Relaxed point defects in Fe5Al2Si (I4/mmm)

Each is one defect in a periodic cell, named by the atoms that it adds and removes. Nearby atoms may have rearranged, and its site needn't be the most stable one. Unless it was free, the lattice is the bulk crystal's, which may come from another functional.

One Fe vacancy (Al20Fe49Si10, net moment 0.4 μB), relaxed in r2SCAN:
79
Lattice="-4.2008 8.4016 0 8.4016 4.2008 0 0 -8.4016 -10.7554" pbc="T T T"
Fe -0.093 -4.284 -10.751
Si -2.107 -2.266 -10.746
Fe -0.087 0.094 -10.749
Fe 0.032 -6.461 -9.559
Fe 2.091 -4.225 -9.563
Fe 6.465 -4.167 -9.57
Fe 4.22 -2.104 -9.582
Fe 2.099 0.024 -9.563
Fe 4.168 2.244 -9.554
Fe -0.014 -2.098 -9.548
Fe -2.252 -0.032 -9.546
Fe 6.308 -0.001 -9.395
Fe -0.003 2.104 -9.392
Al 0.011 -4.226 -8.084
Al 4.222 -4.179 -8.111
Al 2.103 -2.101 -8.072
Al -0.018 -0.003 -8.092
Al 4.195 0.006 -8.108
Al 6.308 -2.099 -8.038
Al -2.108 2.097 -8.025
Al 2.094 2.11 -8.03
Al 6.308 2.091 -8.024
Al 4.197 4.19 -7.984
Fe 4.199 -2.103 -6.736
Fe 0.033 -2.082 -6.595
Fe -2.1 -0.007 -6.585
Fe 2.122 -0.005 -6.626
Fe 6.302 -0.006 -6.611
Fe -0.004 2.15 -6.61
Fe 4.197 2.052 -6.59
Fe -2.103 4.208 -6.631
Fe 2.083 4.209 -6.585
Fe 4.179 6.285 -6.552
Si 0 -4.201 -5.378
Fe 2.202 -2.11 -5.39
Si 4.222 -0.14 -5.376
Si 0.021 0.056 -5.413
Fe -2.099 2.122 -5.378
Fe 2.1 2.1 -5.378
Fe 6.3 2.079 -5.378
Si -0.021 4.34 -5.379
Fe 1.999 6.311 -5.366
Si 4.18 4.145 -5.342
Fe 0.022 -2.085 -4.203
Fe 2.117 -0.008 -4.17
Fe 0.004 2.149 -4.165
Fe 6.301 4.208 -4.171
Fe 4.168 6.283 -4.161
Fe 6.304 -0.008 -4.125
Fe 4.205 2.051 -4.145
Fe -2.101 4.207 -4.144
Fe 2.079 4.206 -4.129
Fe 0.002 6.304 -4.02
Al 0.004 0.011 -2.771
Al -2.107 2.109 -2.732
Al 2.107 2.091 -2.726
Al 6.309 2.104 -2.73
Al 4.219 4.204 -2.664
Al -2.107 6.3 -2.718
Al 2.098 6.301 -2.684
Al 4.19 8.427 -2.671
Al 0.006 4.194 -2.647
Al -0.022 8.38 -2.645
Fe 4.204 2.097 -1.364
Fe -2.107 4.202 -1.36
Fe 0.033 1.957 -1.201
Fe 2.102 4.177 -1.192
Fe 6.453 4.233 -1.21
Fe -0.019 6.305 -1.173
Fe 4.215 6.299 -1.208
Fe -2.264 8.368 -1.185
Fe 2.109 8.426 -1.193
Fe 4.169 10.662 -1.196
Si 2.267 2.088 0
Fe 4.288 4.107 -0.007
Si 2.1 6.301 0
Si 6.308 6.466 -0.009
Fe 4.294 8.485 -0.005
Si 1.933 10.514 0

One Al vacancy (Al19Fe50Si10, net moment 1.6 μB), relaxed in r2SCAN:
79
Lattice="-4.2008 8.4016 0 8.4016 4.2008 0 0 -8.4016 -10.7554" pbc="T T T"
Fe -0.12 -4.204 -10.75
Fe 4.192 -4.195 -10.75
Si 2.131 -6.399 -10.74
Si 2.075 -2.116 -10.735
Fe -0.087 -0.029 -10.744
Fe 4.266 0.057 -10.749
Fe 6.338 -4.151 -9.628
Fe 2.088 0.026 -9.555
Fe -0.005 -6.368 -9.536
Fe 2.083 -4.226 -9.529
Fe -0.013 -2.123 -9.502
Fe 4.208 -2.091 -9.508
Fe 0.047 2.102 -9.522
Fe -2.157 -0.05 -9.45
Fe 6.285 0.005 -9.423
Fe 4.231 2.132 -9.441
Al 0.005 -4.228 -8.091
Al -0.012 -0.017 -8.101
Al 4.185 0.009 -8.081
Al -2.087 2.09 -8.06
Al 0.068 4.201 -8.091
Al 6.312 -2.186 -8.035
Al 2.094 -2.079 -8.043
Al 6.321 2.054 -8.017
Al 2.114 2.229 -8.043
Fe 4.141 4.205 -7.969
Fe -2.193 -0.017 -6.689
Fe 4.21 2.131 -6.672
Fe 4.218 6.273 -6.695
Fe -0.001 -2.122 -6.602
Fe 4.192 -2.083 -6.618
Fe 2.062 0.109 -6.579
Fe -0.01 2.063 -6.612
Fe -2.032 4.189 -6.61
Fe 6.316 -0.093 -6.543
Fe 2.099 -2.059 -5.398
Si -0.135 -0.044 -5.392
Si 4.182 0.051 -5.39
Fe -2.157 2.04 -5.386
Fe 6.262 2.112 -5.376
Fe 2.142 2.356 -5.431
Si -4.127 4.137 -5.396
Si 0.204 4.205 -5.428
Si 4.055 4.208 -5.437
Fe 2.148 6.063 -5.433
Fe -0.014 -2.128 -4.179
Fe 6.313 -0.069 -4.196
Fe 2.068 0.084 -4.216
Fe 0.012 2.096 -4.201
Fe -2.034 4.2 -4.209
Fe 0.039 6.296 -4.196
Fe 4.177 2.133 -4.114
Fe 6.21 4.188 -4.106
Fe 4.166 6.26 -4.105
Fe 2.109 4.202 -3.969
Al -2.084 6.315 -2.774
Al -0.011 -0.014 -2.688
Al -2.106 2.115 -2.734
Al 2.093 2.099 -2.696
Al 6.302 2.071 -2.721
Al -0.01 4.19 -2.66
Al 2.087 6.297 -2.681
Al 0.005 8.389 -2.676
Al 4.193 8.394 -2.685
Al 4.171 4.198 -2.605
Fe -2.118 4.229 -1.34
Fe -2.103 8.367 -1.303
Fe 4.233 10.483 -1.325
Fe -0.01 2.067 -1.213
Fe 4.231 2.08 -1.207
Fe 2.051 4.165 -1.156
Fe 6.309 4.234 -1.247
Fe -0.028 6.298 -1.244
Fe 4.194 6.325 -1.204
Fe 2.094 8.4 -1.19
Si -2.13 6.243 -0.009
Si 6.282 6.443 -0.006
Fe -4.135 8.308 -0.024
Si 2.211 10.534 -0.01

One Si vacancy (Al20Fe50Si9, net moment 2.1 μB), relaxed in r2SCAN:
79
Lattice="-4.2008 8.4016 0 8.4016 4.2008 0 0 -8.4016 -10.7554" pbc="T T T"
Fe -0.071 -4.249 -10.753
Fe 8.373 -4.159 -10.716
Fe 4.191 -4.078 -10.737
Si 6.212 -2.079 -10.714
Fe 4.218 -0.088 -10.749
Si 2.134 2.106 -10.73
Fe 0.078 -2.095 -9.571
Fe 0.016 2.155 -9.556
Fe -0.02 -6.292 -9.463
Fe 2.066 -4.2 -9.546
Fe -2.123 -0.008 -9.55
Fe 2.105 -0.005 -9.536
Fe 6.275 -0.006 -9.466
Fe 4.241 2.078 -9.532
Fe 6.287 -4.186 -9.446
Fe 4.226 -2.095 -9.386
Al 0.012 0.027 -8.151
Al -0.024 -4.164 -8.086
Al 4.159 -4.197 -8.07
Al -2.061 -2.099 -8.06
Al 4.171 -0.018 -8.059
Al -2.07 2.113 -8.053
Al 4.193 4.198 -8.056
Al 2.124 -2.122 -8.024
Al 6.302 -2.069 -7.983
Al 2.129 2.088 -8.026
Fe -2.054 0.004 -6.759
Fe 0.011 -2.024 -6.7
Fe 4.2 -2.146 -6.55
Fe 2.028 -0.008 -6.636
Fe 0.017 2.075 -6.634
Fe 4.274 2.056 -6.553
Fe -2.155 4.146 -6.552
Fe 2.078 4.198 -6.583
Fe 4.263 6.379 -6.568
Fe 6.246 0.08 -6.542
Si -0.065 -3.974 -5.358
Fe 2.044 -2.076 -5.357
Si 4.032 -0.094 -5.351
Fe 2.118 2.069 -5.363
Si -0.048 4.128 -5.361
Fe 4.279 4.216 -5.368
Fe 2.142 6.319 -5.36
Si -0.079 -0.029 -5.315
Fe -1.986 1.88 -5.33
Fe 6.443 2.336 -5.315
Fe 6.233 0.095 -4.169
Fe 4.241 2.033 -4.152
Fe -2.142 4.124 -4.178
Fe 4.242 6.405 -4.168
Fe 2.031 -0.002 -4.065
Fe 0.067 2.099 -4.079
Fe 2.107 4.201 -4.137
Fe 0.016 6.257 -4.144
Fe 0.044 -2.062 -4.006
Al -2.064 2.006 -2.74
Al 2.14 2.1 -2.692
Al 6.331 2.191 -2.699
Al -0.011 4.189 -2.65
Al 4.283 4.212 -2.721
Al -2.061 6.27 -2.694
Al 2.13 6.333 -2.722
Al -0.084 -0.002 -2.639
Al -0.026 8.381 -2.642
Al 4.17 8.454 -2.649
Fe 4.261 6.307 -1.366
Fe -2.118 4.157 -1.271
Fe -0.024 2.085 -1.25
Fe 4.233 2.158 -1.222
Fe 2.101 4.211 -1.227
Fe 0.075 6.287 -1.214
Fe -2.132 8.385 -1.227
Fe 2.084 8.416 -1.223
Fe 4.232 10.511 -1.174
Fe 6.284 4.214 -1.131
Si 2.074 2.09 -0.006
Si -2.026 6.244 -0.005
Si 2.297 6.312 -0.006
Fe -0.025 8.438 -0.014
